Relaxed structures: P4/mbm Hf3Si2(110) on Pm-3m KZnF3(110)

2 cells of Hf3Si2(110) on 3 of KZnF3(110), with [001] along [1-11]; the film is strained by +0.0% and −4.1% in the plane and +1.7% along its normal. The learned potential PET-MAD placed the film on the substrate, for up to three pairs of terminations. DFT then relaxed up to 6 Å on each side of the interface, with the rest of the substrate held and the rest of the film rigid, and the same atoms of each slab alone.

The interface (63 F, 36 Hf, 21 K, 24 Si and 21 Zn atoms), relaxed in r2SCAN+rVV10:
165
Lattice="4.0344 5.7055 0 -8.0688 5.7055 0 0 0 50.4" pbc="T T F"
F -6.051 4.292 7.577
F -2.017 4.292 7.577
F 2.018 4.292 7.577
F -0.003 2.564 8.735
K -4.035 5.515 8.654
K -0.001 5.515 8.654
F -4.037 8.27 8.735
F -0.003 8.27 8.735
K -4.035 11.221 8.654
Zn -2.019 2.871 8.793
Zn 2.015 2.871 8.793
Zn -2.019 8.576 8.793
F -6.052 6.984 9.987
F -2.017 6.984 9.987
F 2.017 6.984 9.987
F -2.02 4.135 10.336
F 2.014 4.135 10.336
F -2.02 9.84 10.336
F 0 0.022 11.583
K 0 2.811 11.609
Zn -6.052 5.703 11.579
F -4.034 5.727 11.583
Zn -2.018 5.703 11.579
F 0 5.727 11.583
Zn 2.017 5.703 11.579
K -4.035 8.517 11.609
K 0 8.517 11.609
F -2.017 1.426 13.014
F -6.052 4.279 13.014
F -2.017 4.279 13.014
F 2.017 4.279 13.014
F -6.052 7.132 13.014
F -2.017 7.132 13.014
K 0 0 14.44
F -4.034 2.853 14.44
Zn -2.017 2.853 14.44
F 0 2.853 14.44
Zn 2.017 2.853 14.44
K -4.034 5.705 14.44
K 0 5.706 14.44
F -4.034 8.558 14.44
Zn -2.017 8.558 14.44
F -2.017 1.426 15.867
F -6.052 4.279 15.867
F -2.017 4.279 15.867
F 2.017 4.279 15.867
F -6.052 7.132 15.867
F -2.017 7.132 15.867
F 0 0 17.293
K -4.034 2.853 17.293
K 0 2.853 17.293
Zn -6.052 5.705 17.293
F -4.034 5.705 17.293
Zn -2.017 5.706 17.293
F 0 5.706 17.293
Zn 2.017 5.706 17.293
K -4.034 8.558 17.293
F -2.017 1.426 18.719
F -6.052 4.279 18.719
F -2.017 4.279 18.719
F 2.017 4.279 18.719
F -6.052 7.132 18.719
F -2.017 7.132 18.719
K 0 0 20.146
F -4.034 2.853 20.146
Zn -2.017 2.853 20.146
F 0 2.853 20.146
Zn 2.017 2.853 20.146
K -4.034 5.705 20.146
K 0 5.706 20.146
F -4.034 8.558 20.146
Zn -2.017 8.558 20.146
F -2.017 1.426 21.572
F -6.052 4.279 21.572
F -2.017 4.279 21.572
F 2.017 4.279 21.572
F -6.052 7.132 21.572
F -2.017 7.132 21.572
K -4.072 8.682 22.751
F 0.008 0.089 22.896
Zn -2.054 5.69 22.93
F -0.057 5.825 22.94
Zn 2.043 5.732 23.029
K 0.007 2.808 23.119
K -4.032 2.885 23.119
Zn -6.085 5.719 23.1
F -4.036 5.992 23.09
F 2.089 4.236 24.268
F -2.121 4.41 24.335
F -2.027 9.894 24.312
F 1.875 7.205 24.437
F -6.196 6.938 24.779
K -0.01 5.255 25.434
F -1.925 7.212 25.557
K -4.046 5.442 25.786
K -4.022 8.981 25.768
F -0.05 2.895 26.22
Zn -1.999 1.734 26.418
Zn -7.305 6.507 26.448
F -3.592 3.153 26.701
Zn -1.134 7.595 27.323
F 2.134 3.82 27.392
F -4.558 6.884 28.002
F -2.88 5.033 28.207
F -3.27 9.346 28.239
Hf 0.051 2.884 28.336
Hf 1.973 5.695 28.516
Hf -3.102 2.923 29
Hf -1.068 5.649 29.221
Hf -7.15 5.717 29.163
Hf -5.112 8.552 29.245
Hf -4.103 5.774 29.871
Hf -2.016 8.567 29.942
Si -1.033 1.511 30.395
Si 0.943 4.273 30.454
Si -4.068 3.6 31.592
Hf 3.37 4.764 31.627
Si -6.075 4.998 31.619
Si -2.073 6.443 31.62
Hf 0.595 6.717 31.59
Si -4.061 7.866 31.624
Hf -1.438 3.867 31.654
Hf -6.713 7.586 31.651
Si -1.056 1.45 32.885
Si 0.97 4.31 32.904
Hf -4.073 5.726 33.369
Hf -2.051 8.579 33.371
Hf -3.066 2.88 34.155
Hf -7.101 5.729 34.156
Hf -1.049 5.733 34.155
Hf -5.084 8.582 34.156
Hf -0.042 2.877 34.927
Hf 1.976 5.73 34.927
Si -5.083 4.304 35.43
Si -3.066 7.157 35.43
Si -0.059 0.757 36.666
Si -2.042 2.148 36.669
Si 1.958 3.61 36.666
Hf -2.678 4.738 36.667
Si -0.025 5.001 36.669
Hf -5.473 6.722 36.665
Hf -0.66 7.591 36.667
Hf -3.455 9.575 36.665
Si -5.084 4.305 37.884
Si -3.067 7.157 37.884
Hf -0.041 2.878 38.413
Hf 1.976 5.731 38.413
Hf -3.065 2.873 39.155
Hf -7.107 5.733 39.153
Hf -1.048 5.726 39.155
Hf -5.089 8.586 39.153
Hf -4.079 5.731 39.924
Hf -2.062 8.584 39.924
Si -1.051 1.453 40.441
Si 0.966 4.306 40.441
Si -4.115 3.618 41.629
Si -6.058 4.991 41.632
Si -2.098 6.471 41.629
Si -4.04 7.843 41.632
Hf -1.457 3.879 41.693
Hf 0.561 6.732 41.693
Hf -6.696 7.584 41.69
Hf -4.679 10.437 41.69
Si -1.05 1.454 42.817
Si 0.967 4.307 42.817

The strained slab of P4/mbm Hf3Si2(110) alone (36 Hf and 24 Si atoms), relaxed in r2SCAN+rVV10:
60
Lattice="4.0344 5.7055 0 -8.0688 5.7055 0 0 0 28" pbc="T T F"
Hf -0.141 2.869 6.785
Hf 1.877 5.716 6.786
Hf -3.151 2.846 7.512
Hf -7.215 5.737 7.512
Hf -1.126 5.71 7.512
Hf -5.207 8.578 7.512
Hf -4.173 5.717 8.27
Hf -2.159 8.572 8.27
Si -1.149 1.439 8.764
Si 0.868 4.291 8.765
Hf 1.253 1.88 9.976
Si -4.184 3.584 9.968
Hf -1.535 3.852 9.974
Hf 3.271 4.732 9.974
Si -6.184 4.999 9.969
Si -2.165 6.438 9.968
Hf 0.483 6.704 9.976
Si -4.167 7.851 9.969
Si -1.149 1.439 11.23
Si 0.868 4.292 11.23
Hf -4.174 5.718 11.715
Hf -2.158 8.571 11.715
Hf -3.166 2.867 12.503
Hf -7.201 5.716 12.504
Hf -1.149 5.72 12.503
Hf -5.184 8.569 12.504
Hf -0.141 2.865 13.275
Hf 1.876 5.718 13.275
Si -5.182 4.291 13.778
Si -3.165 7.144 13.778
Si -0.159 0.744 15.014
Si -2.141 2.136 15.017
Si 1.859 3.597 15.014
Hf -2.777 4.725 15.015
Si -0.124 4.989 15.017
Hf -5.572 6.71 15.013
Hf -0.76 7.578 15.015
Hf -3.555 9.562 15.013
Si -5.184 4.292 16.232
Si -3.167 7.145 16.232
Hf -0.141 2.865 16.761
Hf 1.876 5.718 16.761
Hf -3.165 2.86 17.503
Hf -7.206 5.72 17.501
Hf -1.147 5.713 17.503
Hf -5.189 8.573 17.501
Hf -4.178 5.719 18.272
Hf -2.161 8.571 18.272
Si -1.15 1.44 18.789
Si 0.867 4.293 18.789
Hf 1.273 1.866 20.037
Si -4.215 3.605 19.977
Hf -1.556 3.866 20.041
Hf 3.291 4.719 20.037
Si -6.157 4.978 19.98
Si -2.198 6.458 19.977
Hf 0.461 6.719 20.041
Si -4.14 7.831 19.98
Si -1.15 1.441 21.165
Si 0.868 4.294 21.165

The interface (63 F, 36 Hf, 21 K, 24 Si and 21 Zn atoms), relaxed in r2SCAN+rVV10:
165
Lattice="4.0344 5.7055 0 -8.0688 5.7055 0 0 0 48" pbc="T T F"
F -6.051 4.292 6.84
F -2.017 4.292 6.84
F 2.018 4.292 6.84
K -4.035 5.515 7.917
K -0.001 5.515 7.917
K -4.035 11.221 7.917
F -0.003 2.564 7.999
F -4.037 8.27 7.999
F -0.003 8.27 7.999
Zn -2.019 2.871 8.057
Zn 2.015 2.871 8.057
Zn -2.019 8.576 8.057
F -6.052 6.984 9.251
F -2.017 6.984 9.251
F 2.017 6.984 9.251
F -2.02 4.135 9.599
F 2.014 4.135 9.599
F -2.02 9.84 9.599
F 0 0.022 10.846
Zn -6.052 5.703 10.842
F -4.034 5.727 10.846
Zn -2.018 5.703 10.842
F 0 5.727 10.846
Zn 2.017 5.703 10.842
K 0 2.811 10.872
K -4.035 8.517 10.872
K 0 8.517 10.872
F -2.017 1.426 12.277
F -6.052 4.279 12.277
F -2.017 4.279 12.277
F 2.017 4.279 12.277
F -6.052 7.132 12.277
F -2.017 7.132 12.277
K 0 0 13.703
F -4.034 2.853 13.703
Zn -2.017 2.853 13.703
F 0 2.853 13.703
Zn 2.017 2.853 13.703
K -4.034 5.705 13.703
K 0 5.706 13.703
F -4.034 8.558 13.703
Zn -2.017 8.558 13.703
F -2.017 1.426 15.13
F -6.052 4.279 15.13
F -2.017 4.279 15.13
F 2.017 4.279 15.13
F -6.052 7.132 15.13
F -2.017 7.132 15.13
F 0 0 16.556
K -4.034 2.853 16.556
K 0 2.853 16.556
Zn -6.052 5.705 16.556
F -4.034 5.705 16.556
Zn -2.017 5.706 16.556
F 0 5.706 16.556
Zn 2.017 5.706 16.556
K -4.034 8.558 16.556
F -2.017 1.426 17.983
F -6.052 4.279 17.983
F -2.017 4.279 17.983
F 2.017 4.279 17.983
F -6.052 7.132 17.983
F -2.017 7.132 17.983
K 0 0 19.409
F -4.034 2.853 19.409
Zn -2.017 2.853 19.409
F 0 2.853 19.409
Zn 2.017 2.853 19.409
K -4.034 5.705 19.409
K 0 5.706 19.409
F -4.034 8.558 19.409
Zn -2.017 8.558 19.409
F -2.017 1.426 20.835
F -6.052 4.279 20.835
F -2.017 4.279 20.835
F 2.017 4.279 20.835
F -6.052 7.132 20.835
F -2.017 7.132 20.835
K -3.981 2.877 22.143
F -8.027 5.735 22.216
Zn -2.023 5.705 22.211
F -4.083 5.757 22.249
F 0.016 5.827 22.168
K -4.107 8.559 22.242
Zn -6.048 5.725 22.288
Zn 2.019 5.705 22.263
K -0.005 2.864 22.391
F -1.948 4.328 23.582
F 1.911 4.314 23.646
F -2.074 7.086 23.683
F -1.982 9.943 23.696
F -1.84 1.336 23.857
F -6.077 7.026 24.082
F -3.843 2.806 24.652
K -0.112 5.547 24.735
K -4.053 11.195 24.796
K -3.962 5.403 24.921
F -4.029 8.611 24.857
Zn -2.014 8.474 25.061
F -0.25 3.088 25.608
Zn -2.317 2.127 25.662
Zn -5.708 8.078 25.863
F -6.327 5.582 26.686
Si -1.052 7.982 27.149
F -1.827 4.361 27.197
F 3.319 4.94 27.222
Hf -0.076 3.051 27.646
Si -3.288 7.39 27.556
Hf 1.706 6.148 28.032
Hf -7.17 5.916 28.466
Hf -3.125 3.234 28.609
Hf -5.191 8.906 28.585
Hf -1.292 5.862 28.689
Hf -2.179 8.866 29.515
Hf -4.199 5.994 29.568
Si -1.087 1.758 29.87
Si 0.802 4.489 29.868
Hf 1.263 2.129 31.135
Hf 3.232 5.022 31.102
Hf 0.491 6.957 31.099
Si -4.208 3.837 31.178
Hf -1.559 4.117 31.165
Si -6.222 5.263 31.193
Si -2.172 6.722 31.188
Si -4.176 8.145 31.187
Si -1.168 1.706 32.39
Si 0.854 4.562 32.383
Hf -4.195 5.989 32.898
Hf -2.175 8.843 32.916
Hf -3.182 3.136 33.674
Hf -7.217 5.985 33.675
Hf -1.165 5.989 33.674
Hf -5.2 8.838 33.675
Hf -0.157 3.134 34.446
Hf 1.86 5.987 34.446
Si -5.198 4.56 34.949
Si -3.181 7.413 34.949
Si -0.175 1.014 36.185
Si -2.157 2.405 36.188
Si 1.842 3.866 36.185
Hf -2.793 4.995 36.186
Si -0.14 5.258 36.188
Hf -5.588 6.979 36.184
Hf -0.776 7.847 36.186
Hf -3.571 9.832 36.184
Si -5.199 4.561 37.425
Si -3.182 7.414 37.425
Hf -0.157 3.134 37.925
Hf 1.86 5.987 37.925
Hf -3.179 3.129 38.676
Hf -7.224 5.991 38.672
Hf -1.162 5.982 38.676
Hf -5.207 8.844 38.672
Hf -4.195 5.989 39.491
Hf -2.178 8.842 39.491
Si -1.166 1.707 40.013
Si 0.851 4.559 40.013
Hf 1.276 2.121 41.057
Hf -1.591 4.148 41.059
Hf 3.293 4.973 41.057
Hf 0.426 7.001 41.059
Si -4.209 3.858 41.197
Si -6.196 5.262 41.203
Si -2.192 6.711 41.197
Si -4.178 8.115 41.203

The strained slab of P4/mbm Hf3Si2(110) alone (36 Hf and 24 Si atoms), relaxed in r2SCAN+rVV10:
60
Lattice="4.0344 5.7055 0 -8.0688 5.7055 0 0 0 28" pbc="T T F"
Si -0.785 7.819 6.929
Si -3.127 7.415 7.251
Hf -0.106 3.112 7.77
Hf 1.696 6.121 7.769
Hf -5.127 8.956 8.439
Hf -3.095 3.285 8.497
Hf -1.247 5.827 8.549
Hf -7.272 5.987 8.468
Hf -4.202 6.035 9.283
Hf -2.114 8.877 9.267
Si -1.153 1.73 9.761
Si 0.877 4.57 9.763
Hf 1.269 2.161 10.979
Si -4.187 3.892 11.005
Hf -1.53 4.136 11.033
Hf 3.27 5.034 10.98
Si -6.191 5.291 10.99
Si -2.18 6.731 10.998
Hf 0.47 6.996 11.008
Si -4.158 8.161 10.976
Si -1.143 1.723 12.242
Si 0.878 4.582 12.242
Hf -4.189 6.024 12.739
Hf -2.158 8.872 12.735
Hf -3.168 3.163 13.514
Hf -7.203 6.012 13.514
Hf -1.15 6.016 13.514
Hf -5.185 8.864 13.514
Hf -0.143 3.16 14.286
Hf 1.874 6.013 14.286
Si -5.184 4.587 14.789
Si -3.167 7.439 14.789
Si -0.16 1.04 16.024
Si -2.143 2.432 16.027
Si 1.857 3.893 16.024
Hf -2.779 5.021 16.025
Si -0.126 5.284 16.027
Hf -5.574 7.005 16.024
Hf -0.762 7.874 16.025
Hf -3.557 9.858 16.024
Si -5.184 4.588 17.264
Si -3.167 7.441 17.264
Hf -0.143 3.16 17.765
Hf 1.875 6.013 17.765
Hf -3.165 3.155 18.515
Hf -7.21 6.018 18.512
Hf -1.148 6.008 18.515
Hf -5.192 8.87 18.512
Hf -4.18 6.016 19.331
Hf -2.163 8.868 19.331
Si -1.151 1.733 19.852
Si 0.866 4.586 19.852
Hf 1.29 2.147 20.897
Hf -1.577 4.175 20.898
Hf 3.307 5 20.897
Hf 0.44 7.027 20.898
Si -4.195 3.885 21.037
Si -6.181 5.288 21.043
Si -2.178 6.738 21.037
Si -4.164 8.141 21.043
